Relaxed point defects in Mg5Al2Te8 (I-4m2)

Each is one defect in a periodic cell, named by the atoms that it adds and removes. Nearby atoms may have rearranged, and its site needn't be the most stable one. Unless it was free, the lattice is the bulk crystal's, which may come from another functional.

Al in place of one Te atom (Al9Mg20Te31, charge +4, atomic moments summing to 0.6 μB), loosely relaxed in r2SCAN+rVV10:
60
Lattice="8.9379 8.9379 0 -8.9379 8.9379 0 0 8.9379 12.2986" pbc="T T T"
Al 0.119 4.483 0.066
Te 2.442 9.039 1.207
Te 7.158 8.933 1.283
Te -2.089 13.458 1.38
Te -2.111 4.45 1.508
Te 2.237 13.526 1.519
Te 2.241 4.282 1.669
Te -3.64 8.992 1.876
Mg 2.314 6.863 2.834
Mg -2.116 11.143 2.866
Mg 2.518 11.097 3.037
Mg -2.262 15.693 3.009
Mg -2.438 6.718 3.122
Mg 6.827 11.093 3.097
Mg 2.406 15.284 3.641
Te 0.104 11.25 4.519
Te -0.003 6.537 4.56
Mg -6.302 12.836 4.591
Te -4.504 15.489 4.625
Te 0.19 20.234 4.649
Te -4.263 10.946 4.671
Te -0.077 15.578 4.707
Te 4.653 11.13 4.772
Te 4.636 15.384 5.135
Mg 0.036 8.9 6.003
Al -4.391 17.777 5.979
Al -0.107 13.353 6.242
Al 4.545 17.74 6.19
Mg 0.056 17.94 6.204
Al 8.717 13.343 6.292
Te -6.76 13.291 7.421
Te -2.428 13.357 7.419
Te 2.221 13.435 7.369
Te 2.369 8.908 7.513
Te 6.527 13.267 7.627
Te -2.185 8.9 7.672
Te -2.298 17.785 7.668
Te 2.379 17.832 7.72
Mg 2.299 11.277 8.986
Mg -6.54 15.53 9.003
Mg -2.123 11.251 9.128
Mg -2.074 15.461 9.234
Mg 6.764 15.502 9.161
Mg 2.135 15.479 9.252
Mg -2.106 20.056 9.339
Mg 2.174 20.115 9.292
Te 0.16 24.585 10.731
Te 0.137 11.194 10.816
Te 4.534 15.718 10.78
Te -4.469 15.806 10.796
Te -4.555 19.998 10.773
Te 4.586 20.06 10.752
Te 0.029 15.641 11.048
Te 0.055 20.032 11.073
Al -8.195 17.877 12.174
Al -5.425 17.913 12.211
Al 0.111 22.347 12.207
Mg 4.431 13.384 12.281
Mg -4.408 13.46 12.251
Al 4.723 17.895 12.284

Al in place of one Te atom (Al9Mg20Te31, charge -2, atomic moments summing to 0.3 μB), loosely relaxed in r2SCAN+rVV10:
60
Lattice="8.9379 8.9379 0 -8.9379 8.9379 0 0 8.9379 12.2986" pbc="T T T"
Al 4.459 8.941 0.164
Al -5.032 8.942 0.877
Al -7.598 8.945 1.214
Te -2.293 8.942 1.34
Te 2.11 8.939 1.317
Te 6.816 8.94 1.325
Te -2.124 4.474 1.515
Te 2.173 4.542 1.517
Te 2.171 13.341 1.516
Te -2.125 13.408 1.516
Mg -6.494 10.89 2.762
Mg 2.443 15.934 2.757
Mg 2.353 6.845 3.088
Mg -2.334 6.856 3.081
Mg -2.332 11.027 3.082
Mg 2.355 11.037 3.084
Mg 6.712 11.074 3.092
Mg -2.227 15.745 3.093
Te 0.123 15.512 4.6
Te 0.12 20.244 4.603
Te 0.015 6.617 4.653
Te 0.019 11.265 4.652
Te -4.503 11.246 4.778
Te 4.52 11.225 4.791
Te -4.418 15.594 4.792
Te 4.431 15.576 4.776
Al -4.472 8.942 5.962
Al 4.522 8.941 6.034
Mg 0.046 17.877 6.063
Mg 0.034 8.941 6.166
Al 0.018 13.431 6.281
Al 0.015 22.326 6.283
Te -6.606 13.413 7.477
Te -2.294 13.38 7.481
Te 2.334 13.406 7.474
Te 6.64 13.435 7.48
Te -2.323 8.941 7.648
Te -2.27 17.879 7.646
Te 2.373 8.939 7.672
Te 2.345 17.879 7.657
Mg -2.089 11.271 9.242
Mg 2.141 15.529 9.218
Mg 6.847 15.547 9.239
Mg 2.137 20.227 9.22
Mg 2.251 11.308 9.262
Mg -6.685 15.51 9.264
Mg -2.226 15.513 9.252
Mg -2.227 20.243 9.254
Te 4.492 15.764 10.784
Te 4.489 19.993 10.782
Te -0.016 15.698 10.929
Te -4.465 15.77 10.854
Te -4.468 19.985 10.854
Te -0.019 20.055 10.932
Te 0.064 11.113 10.981
Te 0.061 24.642 10.978
Mg -4.457 13.432 12.239
Al 0.04 13.431 12.199
Mg 4.481 13.385 12.24
Al 0.037 22.324 12.197

Al in place of one Mg atom (Al17Mg39Te64, charge +1), relaxed in r2SCAN+rVV10:
120
Lattice="8.9379 8.9379 -12.2986 8.9379 -8.9379 -12.2986 -8.9379 8.9379 -12.2986" pbc="T T T"
Te 8.941 6.613 -32.266
Al 8.936 4.488 -30.605
Te 6.627 4.472 -29.422
Te 11.247 4.472 -29.426
Te 6.611 8.944 -29.232
Mg 6.82 2.349 -27.672
Mg 11.062 2.362 -27.664
Mg 6.833 6.595 -27.68
Mg 11.063 6.596 -27.672
Te 4.465 2.146 -26.102
Te 13.414 2.142 -26.114
Te 4.461 6.785 -26.123
Te 4.451 11.047 -26.083
Te 8.941 2.145 -25.919
Te 8.941 6.784 -25.915
Al 8.958 4.464 -24.743
Mg 4.507 4.473 -24.591
Al 4.481 -0.003 -24.462
Al 13.41 0.006 -24.46
Al 4.487 8.89 -24.472
Te 2.172 0.024 -23.268
Te 6.787 -0.01 -23.277
Te 11.104 0.005 -23.273
Te 15.721 0.009 -23.276
Te 6.766 8.925 -23.257
Te 2.154 8.83 -23.172
Te 6.821 4.44 -23.083
Te 11.08 4.472 -23.08
Te 2.141 13.399 -23.084
Te 2.162 4.553 -23.018
Mg 6.611 6.774 -21.552
Mg 2.352 -2.116 -21.519
Mg 6.596 -2.127 -21.519
Mg 11.293 -2.117 -21.523
Mg 15.528 -2.111 -21.523
Mg 2.383 2.111 -21.483
Mg 6.613 2.097 -21.514
Mg 11.3 2.124 -21.523
Mg 15.526 2.12 -21.523
Al 2.323 6.787 -21.523
Mg 2.31 11.084 -21.492
Mg 6.599 11.069 -21.522
Te 8.944 -2.329 -19.966
Te 0.018 2.327 -19.977
Te 8.955 2.331 -19.96
Te 0.087 6.633 -20.03
Te 8.929 6.61 -19.963
Te -0.026 11.288 -19.965
Te 4.361 6.612 -19.867
Te 4.473 -2.311 -19.768
Te 13.412 -2.314 -19.769
Te 4.5 2.319 -19.758
Te 13.418 2.323 -19.766
Te 4.457 11.244 -19.784
Al 4.48 -0.002 -18.575
Al 13.416 0.002 -18.591
Al 4.422 8.956 -18.577
Mg 0.005 8.975 -18.451
Mg 0.009 -0.005 -18.441
Mg 8.947 -0.002 -18.447
Al 8.938 -4.464 -18.32
Al 0.068 4.434 -18.319
Al 8.948 4.467 -18.317
Te -2.25 4.488 -17.157
Te 6.637 -4.473 -17.116
Te 11.247 -4.469 -17.13
Te 2.354 4.471 -17.116
Te 6.637 4.483 -17.128
Te 11.255 4.476 -17.126
Te 6.577 8.917 -16.965
Te 2.34 0.004 -16.933
Te 6.617 0.007 -16.933
Te 11.281 0.005 -16.938
Te -2.324 8.933 -16.946
Te 2.318 8.931 -16.925
Mg 6.822 -6.595 -15.368
Mg 11.061 -6.582 -15.374
Mg 6.813 -2.337 -15.38
Mg 11.05 -2.344 -15.398
Mg -2.121 2.35 -15.378
Mg 2.13 2.34 -15.365
Mg 11.062 2.348 -15.384
Mg 6.823 2.35 -15.373
Mg -2.109 6.595 -15.373
Mg 6.82 6.594 -15.362
Mg 11.064 6.596 -15.373
Mg 2.125 6.582 -15.349
Te 4.474 -2.133 -13.816
Te 4.477 2.149 -13.816
Te -4.462 6.796 -13.816
Te 4.475 6.807 -13.811
Te 8.958 -6.731 -13.586
Te 8.943 -2.106 -13.628
Te -0.004 2.155 -13.625
Te 8.953 2.157 -13.616
Te 0.001 6.784 -13.614
Te 8.947 6.794 -13.618
Al 8.904 -4.403 -12.435
Al 0.007 4.467 -12.431
Al 8.938 4.478 -12.434
Mg 4.465 -4.462 -12.302
Mg -4.461 4.467 -12.293
Mg 4.469 4.476 -12.295
Al 4.466 0.009 -12.176
Te 2.166 0.002 -10.974
Te 6.778 0.03 -10.985
Te 6.8 -4.453 -10.774
Te -2.133 4.466 -10.784
Te 2.139 4.474 -10.783
Te 6.804 4.484 -10.789
Mg 6.578 -2.091 -9.262
Mg 2.355 -2.12 -9.226
Mg 2.345 2.129 -9.227
Mg 6.565 2.144 -9.231
Te -0.002 2.332 -7.666
Te 4.493 -2.308 -7.474
Te 4.459 2.325 -7.467
Al 4.466 0.01 -6.289
Mg -0.001 0.006 -6.151
Te 2.329 0.005 -4.634

Mg in place of one Al atom (Al15Mg41Te64, charge -1), relaxed in r2SCAN+rVV10:
120
Lattice="8.9379 8.9379 -12.2986 8.9379 -8.9379 -12.2986 -8.9379 8.9379 -12.2986" pbc="T T T"
Te 8.94 6.615 -32.261
Al 8.939 4.47 -30.617
Te 6.645 4.471 -29.404
Te 11.234 4.469 -29.404
Te 6.591 8.94 -29.244
Mg 6.828 2.333 -27.665
Mg 11.048 2.331 -27.665
Mg 6.828 6.61 -27.666
Mg 11.05 6.608 -27.666
Te 4.472 2.136 -26.109
Te 13.406 2.137 -26.111
Te 4.471 6.802 -26.111
Te 4.472 11.086 -26.128
Te 8.938 2.141 -25.899
Te 8.94 6.795 -25.899
Al 8.938 4.469 -24.746
Mg 4.477 4.469 -24.594
Mg 13.401 4.47 -24.595
Mg 4.466 13.407 -24.575
Al 4.48 -0.021 -24.474
Al 13.395 -0.019 -24.475
Al 4.48 8.958 -24.476
Te 2.171 -0.004 -23.277
Te 6.769 -0.008 -23.257
Te 11.105 -0.006 -23.259
Te 15.704 -0.005 -23.277
Te 2.171 8.943 -23.278
Te 6.769 8.942 -23.259
Te 2.139 4.469 -23.083
Te 6.807 4.468 -23.075
Te 11.07 4.471 -23.076
Te 2.119 13.41 -23.09
Mg 6.567 -2.16 -21.527
Mg 11.311 -2.156 -21.528
Mg 2.354 -2.127 -21.522
Mg 15.525 -2.128 -21.522
Mg 2.348 2.116 -21.521
Mg 6.589 2.115 -21.522
Mg 11.288 2.117 -21.523
Mg 15.528 2.117 -21.522
Mg 2.349 6.823 -21.522
Mg 6.589 6.82 -21.522
Mg 2.353 11.068 -21.525
Mg 6.568 11.093 -21.528
Te 8.939 -2.323 -19.975
Te -0.001 2.33 -19.963
Te 8.939 2.329 -19.962
Te 0.001 6.609 -19.962
Te 8.938 6.608 -19.963
Te 0.002 11.263 -19.963
Te 4.463 -2.313 -19.759
Te 13.416 -2.311 -19.761
Te 4.469 2.315 -19.77
Te 13.408 2.315 -19.771
Te 4.469 6.624 -19.77
Te 4.463 11.249 -19.762
Al 4.464 -0.005 -18.587
Al 13.412 -0.004 -18.587
Al 4.464 8.943 -18.587
Mg 8.939 -0.009 -18.453
Mg 0.002 0.003 -18.43
Mg 0.001 8.937 -18.432
Al 8.939 -4.469 -18.347
Al -0.001 4.469 -18.301
Al 8.938 4.469 -18.318
Te 6.644 -4.469 -17.125
Te 11.233 -4.47 -17.124
Te -2.317 4.469 -17.136
Te 2.315 4.469 -17.136
Te 6.635 4.469 -17.127
Te 11.241 4.469 -17.126
Te 2.349 0.001 -16.944
Te 6.607 0.003 -16.939
Te 11.269 0.003 -16.939
Te -2.346 8.94 -16.943
Te 2.347 8.939 -16.943
Te 6.607 8.937 -16.939
Mg 6.812 -6.594 -15.378
Mg 11.066 -6.594 -15.377
Mg 6.811 -2.343 -15.379
Mg 11.065 -2.343 -15.379
Mg -2.079 2.34 -15.377
Mg 2.08 2.339 -15.377
Mg 6.807 2.347 -15.372
Mg 11.069 2.346 -15.372
Mg -2.081 6.601 -15.378
Mg 2.078 6.6 -15.377
Mg 6.804 6.592 -15.374
Mg 11.069 6.594 -15.374
Te 4.468 -2.135 -13.811
Te 4.466 2.148 -13.829
Te -4.467 6.79 -13.829
Te 4.465 6.791 -13.829
Te 0.001 1.994 -13.7
Te -0.001 6.942 -13.698
Te 8.939 -6.781 -13.628
Te 8.939 -2.157 -13.629
Te 8.939 2.16 -13.632
Te 8.937 6.778 -13.636
Mg -0.001 4.467 -12.499
Al 8.938 -4.469 -12.435
Al 8.938 4.47 -12.436
Mg 4.474 4.47 -12.276
Al 4.46 0.022 -12.175
Te 2.171 0.008 -10.958
Te 6.769 0.006 -10.978
Te 6.8 -4.467 -10.783
Te 6.819 4.471 -10.79
Te -2.232 4.467 -10.731
Te 2.231 4.47 -10.732
Mg 2.35 -2.114 -9.223
Mg 6.591 -2.115 -9.222
Mg 6.589 2.131 -9.225
Mg 2.374 2.16 -9.228
Te 0.002 2.322 -7.676
Te 4.471 -2.312 -7.472
Te 4.48 2.315 -7.462
Al 4.475 0.008 -6.288
Mg 0.001 0.008 -6.154
Te 2.332 0 -4.64
